Relaxed surfaces of CsYO2 (P63/mmc)

Miller indices refer to the conventional cell with roughly a = 3.5 Å, c = 13.5 Å. A slab's termination, or an adsorbate's site, needn't be the most stable one. Unless it was free, the lattice is the bulk crystal's, which may come from another functional.

A (0001) slab (4 Cs, 8 O and 4 Y atoms), relaxed in r2SCAN+rVV10:
16
Lattice="3.5204 0 0 0 6.0975 0 0 0 29.9518" pbc="T T F"
Cs 1.76 5.247 8.479
O 0 4.132 10.405
O 1.76 0.924 10.53
Y 1.76 3.005 11.495
Y 0 6.088 11.66
O 0 2.058 12.662
O 1.76 5.012 12.735
Cs 0 4.023 14.919
Cs 1.76 0.974 15.033
O 0 1.963 17.217
O 1.76 5.107 17.29
Y 1.76 3.039 18.292
Y 0 6.053 18.457
O 0 3.973 19.422
O 1.76 1.083 19.547
Cs 0 2.198 21.473

A (0001) slab (8 Cs, 16 O and 8 Y atoms), relaxed in r2SCAN+rVV10 with the first 18 atoms held:
32
Lattice="3.5204 0 0 0 6.0975 0 0 0 43.5235" pbc="T T F"
Cs 1.76 1.016 14.976
Cs 0 4.065 14.976
O 0 2.033 17.246
O 1.76 5.081 17.246
Y 0 0 18.369
Y 1.76 3.049 18.369
O 1.76 1.016 19.491
O 0 4.065 19.491
Cs 0 2.033 21.762
Cs 1.76 5.081 21.762
O 1.76 1.016 24.032
O 0 4.065 24.032
Y 0 0 25.155
Y 1.76 3.049 25.155
O 0 2.033 26.277
O 1.76 5.081 26.277
Cs 1.76 1.016 28.548
Cs 0 4.065 28.548
Cs 1.76 5.263 8.481
O 0 4.15 10.411
O 1.76 0.95 10.529
Y 1.76 3.03 11.506
Y 0 0.011 11.657
O 0 2.075 12.672
O 1.76 5.043 12.735
O 0 1.994 30.788
O 1.76 5.124 30.852
Y 1.76 3.059 31.867
Y 0 6.078 32.018
O 0 3.999 32.994
O 1.76 1.102 33.113
Cs 0 2.215 35.043
